Relaxed surfaces of V2CdC (P-3m1)

Miller indices refer to the conventional cell with roughly a = 2.9 Å, c = 28.8 Å. A slab's termination, or an adsorbate's site, needn't be the most stable one. Unless it was free, the lattice is the bulk crystal's, which may come from another functional.

A (10-16) slab (20 C, 20 Cd and 40 V atoms), relaxed in r2SCAN with the first 18 atoms held:
80
Lattice="2.9079 0 0 0 32.8819 0 0 0 24.5087" pbc="T T F"
V 0 19.753 10.519
V 0 3.872 11.753
Cd 1.454 9.675 11.921
V 1.454 31.634 11.94
C 1.454 2.519 11.999
Cd 1.454 6.375 12.103
V 0 26.493 12.116
V 0 1.128 12.224
C 0 30.247 12.167
V 1.454 21.339 12.285
C 1.454 25.103 12.341
Cd 0 16.093 12.405
V 1.454 28.856 12.393
C 0 19.948 12.51
Cd 0 12.792 12.588
V 0 23.715 12.569
V 1.454 18.596 12.755
V 1.454 2.714 13.99
Cd 1.454 8.468 7.171
C 1.454 4.706 7.343
V 0 6.011 7.428
C 0 32.519 7.61
V 1.454 0.985 7.711
Cd 0 18.618 7.682
V 0 3.415 7.834
Cd 1.454 12.853 7.791
C 1.454 27.427 7.784
Cd 0 15.515 7.873
C 0 22.327 7.944
V 0 28.775 7.855
V 1.454 31.19 8.002
V 1.454 23.683 8.05
V 0 26.091 8.17
V 1.454 21.029 8.264
Cd 0 10.599 9.121
V 1.454 5.087 9.454
C 0 3.692 9.794
Cd 0 7.64 9.814
V 0 32.777 9.752
V 1.454 27.649 9.928
V 1.454 2.282 9.998
Cd 1.454 17.307 10.049
C 1.454 31.381 9.964
V 0 22.482 10.101
C 0 26.249 10.132
V 0 29.987 10.172
C 1.454 21.091 10.268
V 1.454 24.85 10.334
Cd 1.454 14.204 10.455
Cd 0 8.263 14.054
C 0 1.376 14.24
V 0 30.5 14.175
V 1.454 25.362 14.337
C 1.454 29.1 14.377
V 1.454 32.868 14.408
Cd 0 5.161 14.459
V 0 20.186 14.51
C 0 23.968 14.545
V 0 27.7 14.581
Cd 1.454 14.828 14.695
C 1.454 18.775 14.715
V 1.454 22.572 14.756
V 0 17.381 15.054
Cd 1.454 11.868 15.388
V 0 1.439 16.245
V 1.454 29.258 16.338
V 0 24.159 16.507
V 0 31.666 16.458
C 1.454 0.14 16.565
Cd 1.454 6.953 16.636
Cd 0 9.614 16.718
V 1.454 19.052 16.675
V 1.454 26.575 16.654
C 0 27.922 16.725
Cd 1.454 3.85 16.826
V 0 21.482 16.797
C 1.454 22.831 16.898
V 1.454 16.456 17.081
C 0 17.761 17.166
Cd 0 14 17.338

A (0001) slab (4 C, 4 Cd and 8 V atoms), relaxed in r2SCAN:
16
Lattice="2.9079 0 0 -1.4539 2.5183 0 0 0 40.6903" pbc="T T F"
Cd 0 1.679 7.269
Cd 1.454 0.839 10.131
V 0 1.679 12.513
C 0 0 13.601
V 1.454 0.839 14.732
V 0 1.679 16.973
C 0 0 18.101
V 1.454 0.839 19.233
V 0 1.679 21.457
C 0 0 22.589
V 1.454 0.839 23.717
V 0 1.679 25.958
C 0 0 27.089
V 1.454 0.839 28.177
Cd 0 1.679 30.559
Cd 1.454 0.839 33.421

A (10-13) slab (20 C, 20 Cd and 40 V atoms), relaxed in r2SCAN with the first 42 atoms held:
80
Lattice="2.9079 0 0 1.4539 30.1661 0 0 0 29.7592" pbc="T T F"
C 1.454 0.281 11.785
C 1.454 21.113 11.971
Cd 1.454 8.42 12.156
V 1.454 29.141 12.314
V 2.908 5.902 12.372
V 2.908 19.849 12.511
V 2.908 26.776 12.569
Cd 1.454 17.331 12.727
C 1.454 4.638 12.912
C 1.454 25.471 13.098
V 2.908 3.332 13.441
Cd 1.454 14.154 13.639
V 2.908 24.168 13.629
V 1.454 0.952 13.692
Cd 2.908 10.967 13.682
V 1.454 21.789 13.88
C 1.454 29.816 14.223
C 2.908 20.483 14.409
Cd 2.908 7.79 14.594
V 1.454 5.271 14.81
V 2.908 28.51 14.752
V 1.454 19.219 14.949
V 1.454 26.146 15.007
Cd 2.908 16.7 15.165
C 2.908 4.007 15.35
C 2.908 24.84 15.537
V 1.454 2.701 15.879
V 2.908 0.322 16.13
Cd 1.454 10.336 16.12
Cd 2.908 13.523 16.077
V 1.454 23.538 16.067
V 2.908 21.158 16.318
C 2.908 29.186 16.661
C 1.454 19.852 16.847
Cd 1.454 7.159 17.032
V 2.908 4.641 17.248
V 1.454 27.88 17.19
V 2.908 18.588 17.388
V 2.908 25.515 17.445
Cd 1.454 16.07 17.603
C 1.454 3.377 17.788
C 1.454 24.209 17.975
Cd 1.454 9.506 6.966
V 2.908 7.123 7.705
C 1.454 5.822 7.89
Cd 2.908 11.958 8.288
V 2.908 4.653 8.627
V 1.454 2.224 9.061
C 2.908 0.883 9.253
Cd 2.908 9.183 9.735
V 1.454 6.601 9.885
V 2.908 29.834 9.916
V 1.454 27.414 10.323
C 2.908 5.305 10.493
C 2.908 26.074 10.546
V 1.454 3.972 11
Cd 1.454 11.791 11.047
Cd 2.908 14.714 11.044
V 1.454 24.856 11.224
V 2.908 1.593 11.291
V 2.908 22.453 11.668
V 2.908 2.037 18.092
V 2.908 22.897 18.468
V 2.908 29.8 18.535
Cd 2.908 9.776 18.715
Cd 1.454 12.699 18.712
V 1.454 20.518 18.76
C 1.454 28.582 19.213
C 2.908 19.185 19.267
V 2.908 27.242 19.436
V 1.454 24.822 19.844
V 1.454 17.889 19.874
Cd 2.908 15.307 20.025
C 2.908 23.607 20.506
V 1.454 22.266 20.698
V 2.908 19.837 21.132
Cd 2.908 12.532 21.472
C 1.454 18.668 21.87
V 2.908 17.367 22.055
Cd 1.454 14.984 22.793
